Relaxed structures from a DFT study of S on C's site in C (Fd-3m)

They can include metastable forms and reference structures, such as a clean host or a free molecule. Learned potentials proposed many of the starting structures, and made any amorphous part.

A periodic cell (C255S, charge +2), relaxed in DD-r2SCAN (17.3% exact exchange):
256
Lattice="-7.0916 7.0916 7.0916 7.0916 -7.0916 7.0916 7.0916 7.0916 -7.0916" pbc="T T T"
C 6.203 6.203 -6.2
C 7.089 5.319 -5.317
C 5.318 7.091 -5.315
C 6.202 4.432 -4.432
C 4.431 6.205 -4.43
C 3.548 3.546 -3.545
C 7.087 3.546 -3.545
C 5.318 5.319 -3.545
C 3.546 7.093 -3.545
C 2.665 2.661 -2.657
C 6.203 2.659 -2.66
C 9.734 2.661 -2.657
C 4.433 4.432 -2.659
C 7.973 4.434 -2.66
C 2.662 6.209 -2.659
C 6.204 6.205 -2.661
C 4.432 7.979 -2.66
C 3.548 1.773 -1.772
C 7.087 1.773 -1.772
C 1.782 3.549 -1.769
C 5.318 3.544 -1.774
C 8.856 3.549 -1.769
C 3.547 5.319 -1.774
C 7.089 5.318 -1.774
C 5.318 7.091 -1.776
C 3.544 8.864 -1.776
C 10.604 1.779 -1.741
C 2.663 0.888 -0.884
C 6.202 0.887 -0.886
C 9.732 0.881 -0.868
C 0.904 2.665 -0.868
C 4.433 2.659 -0.886
C 7.973 2.658 -0.884
C 2.663 4.435 -0.884
C 6.204 4.428 -0.89
C 0.888 6.21 -0.884
C 4.432 6.203 -0.89
C 2.656 7.979 -0.89
C 0.003 -0.004 0.008
C 3.546 0.002 0
C 7.089 0.001 0.001
C 10.633 -0.004 0.01
C 1.78 1.772 0.009
C 5.318 1.773 0
C 8.855 1.774 0.009
C 0.002 3.549 0.01
C 3.547 3.544 0.001
C 7.089 3.544 0
C 1.772 5.319 0.001
C 5.317 5.31 -0.008
C 3.541 7.088 -0.007
C 1.763 8.864 -0.008
C 2.656 -0.882 0.884
C 6.203 -0.882 0.885
C 9.747 -0.889 0.892
C 0.887 0.888 0.891
C 4.431 0.888 0.887
C 7.973 0.886 0.891
C 11.521 0.885 0.893
C -0.886 2.661 0.893
C 2.662 2.66 0.891
C 6.204 2.658 0.887
C 9.748 2.658 0.891
C 0.888 4.435 0.892
C 4.432 4.428 0.885
C 7.979 4.427 0.884
C -0.887 6.209 0.891
C 2.657 6.204 0.886
C 6.21 6.187 0.869
C 0.881 7.979 0.885
C 4.43 7.976 0.871
C 2.64 9.757 0.869
C 0.88 11.526 0.884
C 5.312 7.06 1.741
C 3.513 8.859 1.741
C 3.541 -1.763 1.77
C 7.094 -1.766 1.77
C 10.638 -1.773 1.775
C 1.771 0.002 1.775
C 5.318 0.003 1.773
C 8.863 0.001 1.775
C 0 1.773 1.777
C 3.546 1.773 1.775
C 7.089 1.773 1.775
C 10.636 1.773 1.777
C -1.774 3.546 1.777
C 1.772 3.544 1.775
C 5.318 3.542 1.773
C 8.864 3.544 1.775
C -0.003 5.319 1.775
C 3.541 5.311 1.77
C 7.094 5.309 1.77
C -1.774 7.093 1.775
C 1.765 7.088 1.77
C -0.004 8.864 1.773
C -1.774 10.636 1.775
C 1.762 10.641 1.77
C 9.754 -2.658 2.661
C 2.64 -2.641 2.654
C 6.206 -2.644 2.658
C 0.881 -0.882 2.66
C 4.429 -0.88 2.658
C 7.979 -0.882 2.661
C -0.888 0.887 2.661
C 2.658 0.888 2.66
C 6.203 0.888 2.66
C 9.75 0.887 2.661
C -2.66 2.659 2.661
C 0.885 2.659 2.661
C 4.432 2.658 2.66
C 7.977 2.658 2.66
C -0.888 4.432 2.661
C 2.656 4.428 2.661
C 6.206 4.426 2.658
C -2.659 6.205 2.66
C 0.881 6.203 2.661
C 4.429 6.189 2.658
C -0.889 7.979 2.66
C 2.643 7.976 2.658
C -2.659 9.75 2.66
C 0.879 9.753 2.658
C 7.122 -3.514 3.54
C 1.763 -1.764 3.547
C 5.318 -1.762 3.546
C 8.872 -1.764 3.546
C -0.003 0.002 3.546
C 3.544 0.003 3.546
C 7.091 0.003 3.546
C -1.774 1.773 3.546
C 1.772 1.773 3.546
C 5.318 1.773 3.546
C 8.863 1.773 3.546
C -3.545 3.544 3.546
C -0.003 3.544 3.546
C 3.544 3.542 3.546
C 7.091 3.542 3.546
C -1.774 5.319 3.546
C 1.763 5.31 3.546
C 5.318 5.308 3.546
C -3.544 7.091 3.546
C -0.004 7.091 3.546
C 3.513 7.06 3.54
C -1.774 8.864 3.546
C 1.761 8.864 3.546
C 3.513 -3.514 3.552
C 4.429 -2.644 4.434
C 7.995 -2.641 4.439
C 2.656 -0.882 4.431
C 6.206 -0.88 4.434
C 0.885 0.887 4.431
C 4.432 0.888 4.432
C 7.977 0.888 4.432
C -0.888 2.659 4.431
C 2.658 2.658 4.432
C 6.203 2.658 4.432
C 9.75 2.659 4.431
C -2.66 4.432 4.431
C 0.881 4.428 4.433
C 4.429 4.426 4.434
C 7.979 4.428 4.431
C -4.429 6.203 4.431
C -0.889 6.205 4.432
C 2.64 6.187 4.438
C 6.206 6.189 4.434
C -2.659 7.979 4.432
C 0.879 7.976 4.434
C 6.292 -4.344 4.521
C 4.343 7.89 4.521
C 3.541 -1.766 5.323
C 7.094 -1.763 5.323
C 1.772 0.001 5.317
C 5.318 0.003 5.32
C 8.864 0.002 5.318
C 0 1.773 5.316
C 3.546 1.773 5.317
C 7.089 1.773 5.317
C -1.774 3.546 5.316
C 1.771 3.544 5.318
C 5.318 3.542 5.32
C 8.863 3.544 5.317
C -3.545 5.319 5.317
C -0.003 5.318 5.318
C 3.541 5.309 5.323
C 7.094 5.311 5.323
C -5.313 7.088 5.323
C -1.774 7.093 5.317
C 1.762 7.088 5.323
C 7.122 -5.325 5.351
C 5.312 -3.514 5.351
C 5.324 7.06 5.351
C 6.206 -6.207 6.221
C 4.429 -4.431 6.221
C 2.657 -2.658 6.207
C 6.21 -2.641 6.224
C 0.888 -0.889 6.201
C 4.432 -0.882 6.207
C -0.886 0.885 6.199
C 2.662 0.886 6.201
C 6.204 0.888 6.206
C -2.662 2.661 6.199
C 0.887 2.658 6.201
C 4.431 2.658 6.206
C 7.973 2.66 6.201
C -4.436 4.435 6.201
C -0.889 4.434 6.201
C 2.656 4.427 6.208
C 6.203 4.428 6.207
C -6.205 6.204 6.207
C -2.661 6.209 6.201
C 0.88 6.203 6.208
C 4.425 6.187 6.224
C 5.318 -5.319 7.103
C 3.541 -3.542 7.099
C 1.772 -1.773 7.092
C 5.317 -1.764 7.101
C 0.002 -0.004 7.082
C 3.547 0.001 7.092
C 7.089 0.002 7.093
C -1.774 1.773 7.081
C 1.78 1.774 7.083
C 5.318 1.773 7.092
C -3.55 3.549 7.082
C 0.003 3.549 7.085
C 3.546 3.544 7.093
C 7.089 3.544 7.092
C -5.32 5.319 7.092
C -1.773 5.327 7.083
C 1.771 5.318 7.092
C 5.318 5.31 7.101
C 4.432 -2.658 7.983
C 2.663 -0.889 7.976
C 0.904 0.881 7.96
C 4.433 0.887 7.978
C -0.886 2.661 7.963
C 2.662 2.658 7.977
C 6.202 2.659 7.978
C 0.886 4.433 7.977
C 4.431 4.428 7.983
C -2.666 4.451 7.96
C 0.031 1.779 8.833
C -1.768 3.578 8.833
C 3.547 -1.773 8.866
C 1.782 -0.004 8.861
C 3.548 1.773 8.864
C 1.779 3.549 8.861
C 0.904 -0.905 9.746
C -0.799 0.798 9.663
C 2.665 0.885 9.75
C -2.749 2.747 9.663
C 0.901 2.661 9.75
C 2.662 -2.664 9.751
C 1.78 -1.782 10.639
C 0.031 -0.032 10.644
S -1.774 1.773 10.638
C 1.782 1.773 10.638
C 0.901 0.885 11.526

A periodic cell (C255S, charge +1, net moment 1 μB), relaxed in DD-r2SCAN (17.3% exact exchange):
256
Lattice="-7.0916 7.0916 7.0916 7.0916 -7.0916 7.0916 7.0916 7.0916 -7.0916" pbc="T T T"
C 6.202 6.204 -6.202
C 7.089 5.32 -5.318
C 5.317 7.091 -5.316
C 6.203 4.432 -4.432
C 4.432 6.205 -4.431
C 3.548 3.547 -3.545
C 7.088 3.546 -3.546
C 5.318 5.319 -3.546
C 3.547 7.095 -3.545
C 2.664 2.662 -2.658
C 9.736 2.659 -2.658
C 4.433 4.433 -2.66
C 7.974 4.433 -2.661
C 2.665 6.212 -2.659
C 6.204 6.205 -2.661
C 4.432 7.979 -2.66
C 3.547 1.773 -1.772
C 7.087 1.772 -1.772
C 5.318 3.543 -1.775
C 8.858 3.548 -1.771
C 1.784 3.552 -1.767
C 3.548 5.321 -1.774
C 7.09 5.317 -1.776
C 1.774 7.095 -1.773
C 5.318 7.091 -1.776
C 3.544 8.865 -1.775
C 10.592 1.772 -1.74
C 2.661 0.888 -0.885
C 6.202 0.886 -0.886
C 9.725 0.881 -0.862
C 0.91 2.667 -0.861
C 4.432 2.659 -0.886
C 7.972 2.657 -0.885
C 2.665 4.436 -0.883
C 6.204 4.426 -0.893
C 0.889 6.212 -0.883
C 4.433 6.204 -0.89
C 2.657 7.98 -0.889
C -0.002 0.001 0.002
C 3.545 0.001 -0.001
C 7.087 0 0.002
C 10.63 -0.005 0.013
C 1.783 1.775 0.011
C 5.317 1.772 0
C 8.851 1.772 0.012
C 3.547 3.545 0.002
C 7.089 3.542 -0.002
C 0.004 3.552 0.013
C 1.773 5.321 0.002
C 5.319 5.307 -0.012
C -0.002 7.095 0.002
C 3.543 7.09 -0.005
C 1.765 8.865 -0.006
C 2.656 -0.883 0.885
C 6.202 -0.883 0.886
C 9.746 -0.889 0.893
C 0.886 0.888 0.889
C 4.431 0.888 0.887
C 7.97 0.886 0.893
C 11.52 0.885 0.893
C -0.886 2.662 0.893
C 2.664 2.659 0.893
C 6.203 2.657 0.887
C 9.748 2.658 0.891
C 0.888 4.436 0.893
C 4.433 4.428 0.885
C 7.98 4.426 0.883
C -0.887 6.212 0.893
C 2.658 6.206 0.887
C 6.209 6.181 0.863
C 0.882 7.98 0.886
C 4.431 7.977 0.873
C 2.645 9.752 0.874
C 0.882 11.526 0.885
C 5.318 7.059 1.73
C 3.542 -1.767 1.771
C 7.092 -1.767 1.771
C 10.637 -1.774 1.776
C 1.771 0.001 1.774
C 5.317 0.002 1.773
C 8.861 0.001 1.777
C -0.001 1.773 1.776
C 3.547 1.773 1.776
C 7.087 1.772 1.776
C 10.635 1.773 1.776
C -1.774 3.547 1.776
C 1.773 3.545 1.776
C 5.318 3.543 1.772
C 8.865 3.543 1.774
C -0.002 5.321 1.777
C 3.542 5.314 1.771
C 7.096 5.307 1.767
C -1.774 7.095 1.776
C 1.766 7.09 1.771
C -0.004 8.865 1.773
C 3.526 8.864 1.755
C -1.774 10.635 1.776
C 1.766 10.64 1.771
C 9.754 -2.657 2.661
C 2.645 -2.647 2.658
C 6.205 -2.646 2.66
C 0.882 -0.883 2.659
C 4.43 -0.881 2.658
C 7.978 -0.882 2.662
C -0.888 0.887 2.661
C 2.658 0.888 2.66
C 6.203 0.888 2.661
C 9.75 0.887 2.662
C -2.66 2.658 2.661
C 0.885 2.659 2.661
C 4.432 2.658 2.661
C 7.977 2.658 2.66
C -0.888 4.433 2.662
C 2.656 4.428 2.661
C 6.205 4.427 2.657
C -2.659 6.205 2.66
C 0.881 6.204 2.662
C 4.429 6.193 2.657
C -0.889 7.979 2.661
C 2.644 7.977 2.66
C -2.659 9.75 2.661
C 0.88 9.753 2.658
C 3.526 -3.528 3.547
C 7.123 -3.502 3.547
C 1.765 -1.767 3.545
C 5.318 -1.764 3.546
C 8.875 -1.761 3.548
C -0.002 0.001 3.545
C 3.544 0.002 3.546
C 7.091 0.003 3.547
C -1.774 1.773 3.546
C 1.772 1.772 3.546
C 5.318 1.773 3.547
C 8.863 1.773 3.547
C -3.544 3.543 3.546
C -0.004 3.543 3.547
C 3.544 3.543 3.546
C 7.091 3.544 3.546
C -1.775 5.319 3.547
C 1.76 5.307 3.548
C 5.315 5.31 3.544
C -3.545 7.091 3.546
C -0.005 7.091 3.547
C 3.501 7.059 3.547
C -1.774 8.864 3.547
C 1.762 8.864 3.546
C 4.431 -2.646 4.434
C 8.001 -2.635 4.438
C 2.657 -0.883 4.431
C 6.206 -0.88 4.435
C 0.886 0.886 4.43
C 4.432 0.888 4.431
C 7.977 0.889 4.433
C -0.889 2.658 4.431
C 2.658 2.657 4.432
C 6.204 2.659 4.432
C 9.75 2.66 4.432
C -2.661 4.432 4.432
C 0.878 4.426 4.433
C 4.428 4.427 4.434
C 7.978 4.43 4.431
C -4.431 6.204 4.431
C -0.89 6.205 4.433
C 2.634 6.181 4.438
C 6.198 6.198 4.427
C -2.66 7.978 4.432
C 0.879 7.976 4.435
C -0.889 9.75 4.431
C 6.3 -4.304 4.528
C 4.302 7.882 4.528
C 3.543 -1.767 5.32
C 7.096 -1.76 5.325
C 1.774 0 5.315
C 5.318 0.003 5.32
C -0.001 1.772 5.316
C 3.547 1.772 5.316
C 7.089 1.774 5.318
C -1.775 3.546 5.317
C 1.77 3.542 5.318
C 5.317 3.544 5.319
C 8.862 3.546 5.318
C -3.547 5.32 5.318
C -0.005 5.317 5.319
C 3.538 5.306 5.325
C 7.089 5.317 5.318
C -5.318 7.093 5.318
C -1.775 7.093 5.318
C 1.759 7.086 5.325
C 7.123 -5.302 5.351
C 5.318 -3.502 5.352
C 5.3 7.06 5.351
C 6.198 -6.199 6.213
C 4.429 -4.43 6.218
C 2.658 -2.659 6.205
C 6.209 -2.635 6.23
C 0.889 -0.89 6.198
C 4.433 -0.882 6.207
C -0.885 0.884 6.199
C 2.665 0.886 6.199
C 6.204 0.889 6.206
C -2.662 2.661 6.201
C 0.887 2.657 6.201
C 4.432 2.658 6.205
C 7.974 2.66 6.202
C -4.436 4.434 6.202
C -0.89 4.433 6.202
C 2.654 4.426 6.208
C 6.202 4.43 6.206
C -2.661 6.208 6.202
C 0.878 6.202 6.209
C 4.423 6.181 6.23
C 5.315 -5.317 7.101
C 3.542 -3.543 7.097
C 1.773 -1.775 7.09
C 5.319 -1.761 7.104
C 0.005 -0.006 7.079
C 3.548 0.001 7.09
C -1.774 1.773 7.083
C 1.783 1.772 7.08
C 5.318 1.773 7.092
C -3.549 3.548 7.086
C 0 3.548 7.086
C 3.545 3.543 7.093
C 7.089 3.546 7.091
C -5.322 5.321 7.09
C -1.775 5.325 7.086
C 1.769 5.317 7.094
C 5.315 5.308 7.103
C 4.433 -2.657 7.982
C 2.665 -0.889 7.974
C 0.909 0.881 7.954
C 4.433 0.887 7.978
C -0.886 2.659 7.965
C 2.662 2.658 7.976
C 6.203 2.66 7.978
C -2.662 4.445 7.966
C 0.884 4.433 7.978
C 4.431 4.426 7.985
C 0.031 1.772 8.821
C -1.773 3.564 8.847
C 3.547 -1.774 8.866
C 1.784 -0.005 8.859
C 3.548 1.773 8.864
C 1.777 3.548 8.862
C -0.792 0.791 9.623
C 0.91 -0.911 9.743
C 2.664 0.885 9.749
C -2.73 2.729 9.682
C 0.898 2.662 9.749
C 2.664 -2.665 9.751
C 1.783 -1.784 10.636
C 0.031 -0.032 10.621
C 1.78 1.775 10.636
S -1.687 1.686 10.725
C 0.893 0.892 11.519
C 0.883 -0.884 13.295

A periodic cell (C255S), relaxed in DD-r2SCAN (17.3% exact exchange):
256
Lattice="-7.0916 7.0916 7.0916 7.0916 -7.0916 7.0916 7.0916 7.0916 -7.0916" pbc="T T T"
C 7.087 5.324 -5.323
C 6.203 4.436 -4.434
C 4.437 6.212 -4.436
C 7.087 3.548 -3.546
C 3.556 3.553 -3.545
C 5.321 5.324 -3.547
C 3.559 7.106 -3.546
C 2.674 2.67 -2.658
C 6.202 2.66 -2.659
C 4.439 4.439 -2.658
C 7.973 4.434 -2.659
C 2.685 6.232 -2.659
C 6.205 6.209 -2.658
C 4.438 7.985 -2.658
C 2.662 9.752 -2.658
C 3.551 1.775 -1.773
C 5.32 3.548 -1.772
C 8.858 3.542 -1.774
C 1.802 3.571 -1.771
C 3.558 5.331 -1.769
C 7.09 5.32 -1.771
C 1.785 7.105 -1.769
C 5.321 7.096 -1.768
C 3.549 8.868 -1.768
C 1.773 10.637 -1.771
C 2.663 0.889 -0.886
C 6.2 0.886 -0.886
C 0.919 2.678 -0.876
C 4.435 2.66 -0.886
C 7.972 2.657 -0.886
C 2.675 4.444 -0.883
C 6.205 4.432 -0.885
C 0.897 6.222 -0.883
C 4.438 6.211 -0.88
C 2.664 7.985 -0.88
C 0.885 9.752 -0.885
C 3.545 0.001 0.001
C 7.084 0 0.001
C 1.784 1.779 0.003
C 5.318 1.773 0
C 8.851 1.767 0.003
C 3.551 3.546 0.001
C 7.09 3.544 0.001
C 0.009 3.556 0
C 1.777 5.324 0.001
C 5.319 5.316 0.004
C -0.001 7.098 0.001
C 3.547 7.094 0.01
C 1.769 8.866 0.004
C 2.655 -0.883 0.886
C 6.204 -0.879 0.887
C 9.747 -0.889 0.888
C 0.881 0.891 0.876
C 4.431 0.888 0.887
C 7.972 0.888 0.889
C 11.522 0.885 0.873
C 2.663 2.658 0.889
C 6.204 2.658 0.887
C 9.754 2.655 0.876
C 0.888 4.435 0.888
C 4.431 4.425 0.887
C 7.98 4.429 0.886
C -0.889 6.21 0.889
C 2.655 6.202 0.889
C 6.204 6.196 0.892
C 0.878 7.978 0.887
C 4.433 7.98 0.903
C 2.649 9.751 0.892
C 0.882 11.527 0.886
C 3.541 -1.765 1.777
C 7.099 -1.755 1.769
C 10.643 -1.77 1.772
C 1.766 0.003 1.768
C 5.318 0.005 1.774
C 8.867 0.007 1.772
C 12.41 0.003 1.764
C -0.004 1.772 1.764
C 3.546 1.772 1.775
C 7.089 1.773 1.775
C 10.64 1.773 1.764
C 1.769 3.539 1.772
C 5.317 3.541 1.774
C 8.869 3.543 1.768
C -0.008 5.315 1.772
C 3.536 5.301 1.769
C 7.094 5.311 1.777
C -1.775 7.093 1.775
C 1.754 7.083 1.769
C 5.311 7.076 1.784
C -0.006 8.864 1.774
C 3.529 8.858 1.784
C -1.773 10.636 1.775
C 1.764 10.641 1.777
C 2.641 -2.642 2.666
C 6.229 -2.626 2.662
C 9.767 -2.646 2.66
C 0.879 -0.88 2.657
C 4.432 -0.878 2.66
C 7.99 -0.869 2.66
C -0.889 0.888 2.654
C 2.654 0.887 2.658
C 6.205 0.891 2.661
C 9.757 0.893 2.656
C 0.878 2.653 2.656
C 4.43 2.655 2.661
C 7.981 2.659 2.658
C -0.894 4.425 2.656
C 2.645 4.415 2.66
C 6.203 4.424 2.66
C 0.868 6.192 2.66
C 4.406 6.171 2.662
C -0.892 7.977 2.661
C 2.624 7.953 2.662
C -2.656 9.752 2.661
C 0.877 9.75 2.66
C 7.197 -3.44 3.54
C 1.762 -1.763 3.546
C 5.327 -1.755 3.545
C 8.906 -1.731 3.548
C -0.005 0.003 3.544
C 3.543 0.003 3.546
C 7.098 0.011 3.547
C -1.774 1.773 3.544
C 1.766 1.769 3.545
C 5.318 1.773 3.547
C 8.869 1.777 3.545
C -3.544 3.542 3.544
C -0.016 3.531 3.546
C 3.537 3.535 3.547
C 7.093 3.542 3.546
C -1.778 5.313 3.545
C 1.73 5.276 3.548
C 5.308 5.301 3.545
C 3.438 6.985 3.54
C -3.544 7.089 3.546
C -0.012 7.084 3.547
C -1.774 8.864 3.547
C 1.754 8.855 3.545
C 3.521 -3.522 3.554
C 4.444 -2.641 4.43
C 8.047 -2.589 4.429
C 2.656 -0.882 4.433
C 6.214 -0.871 4.434
C 0.882 0.885 4.434
C 4.43 0.888 4.433
C 7.984 0.894 4.434
C -0.895 2.652 4.433
C 2.651 2.651 4.434
C 6.205 2.658 4.433
C -2.662 4.429 4.434
C 0.859 4.406 4.433
C 4.421 4.417 4.434
C 7.979 4.428 4.433
C 2.588 6.135 4.429
C -4.429 6.203 4.433
C -0.896 6.198 4.434
C 6.191 6.187 4.43
C -2.659 7.977 4.433
C 0.87 7.968 4.434
C 2.64 9.738 4.43
C 6.413 -4.224 4.454
C 4.222 7.769 4.454
C 7.142 -5.271 5.318
C 5.366 -3.494 5.318
C 3.548 -1.767 5.317
C 7.116 -1.742 5.32
C 1.77 0.001 5.321
C 5.32 0.006 5.319
C -0.005 1.769 5.324
C 3.542 1.77 5.32
C 7.093 1.775 5.32
C -1.778 3.542 5.324
C 1.759 3.532 5.322
C 5.315 3.539 5.319
C -3.546 5.317 5.321
C -0.015 5.306 5.322
C 3.519 5.288 5.32
C 7.087 5.313 5.317
C 5.269 7.04 5.318
C -5.314 7.095 5.317
C -1.777 7.089 5.32
C 1.741 7.066 5.32
C 3.493 8.816 5.318
C -0.008 8.862 5.319
C 4.45 -4.451 6.165
C 2.661 -2.663 6.198
C 6.223 -2.625 6.216
C 0.886 -0.887 6.208
C 4.434 -0.881 6.206
C -0.887 0.886 6.213
C 2.658 0.885 6.207
C 6.205 0.89 6.206
C -2.661 2.66 6.213
C 0.88 2.652 6.212
C 4.43 2.656 6.206
C -4.434 4.433 6.208
C -0.895 4.427 6.212
C 2.647 4.416 6.209
C 6.201 4.427 6.206
C -2.662 6.205 6.207
C 0.869 6.194 6.209
C 4.412 6.171 6.216
C 2.624 7.959 6.216
C 5.318 -5.319 7.068
C 3.552 -3.554 7.07
C 1.774 -1.776 7.09
C 5.324 -1.761 7.095
C -0.001 -0.001 7.1
C 3.546 0.001 7.092
C -1.774 1.773 7.105
C 1.774 1.771 7.095
C 5.318 1.773 7.092
C -3.548 3.546 7.1
C -0.003 3.543 7.101
C 3.544 3.539 7.093
C 7.089 3.545 7.092
C -5.323 5.321 7.09
C -1.776 5.321 7.095
C 1.767 5.314 7.092
C 5.311 5.306 7.095
C 3.534 7.081 7.091
C 6.205 -4.431 7.965
C 4.435 -2.663 7.967
C 2.662 -0.889 7.977
C 0.894 0.886 7.984
C 4.433 0.887 7.979
C -0.889 2.658 7.995
C 2.665 2.659 7.978
C 6.203 2.659 7.979
C -2.661 4.441 7.984
C 0.888 4.435 7.981
C 4.432 4.427 7.981
C 6.2 6.209 7.967
C 5.317 -3.549 8.856
C 3.548 -1.778 8.86
C 1.779 -0.004 8.869
C 0.014 1.779 8.876
C 3.55 1.773 8.865
C -1.768 3.561 8.876
C 1.789 3.554 8.861
C 4.433 -4.434 9.745
C 2.665 -2.666 9.749
C 4.432 -0.89 9.749
C -0.825 0.824 9.736
C -2.723 2.722 9.736
C 0.903 -0.904 9.757
C 2.667 0.887 9.752
C 0.919 2.684 9.753
C 1.782 -1.783 10.638
C 0.023 -0.024 10.646
C 1.79 1.783 10.637
S -1.774 1.773 10.844
C 0.903 0.899 11.522
C 0.882 -0.883 13.29
C -0.906 0.905 13.256
C -0.009 0.008 14.162
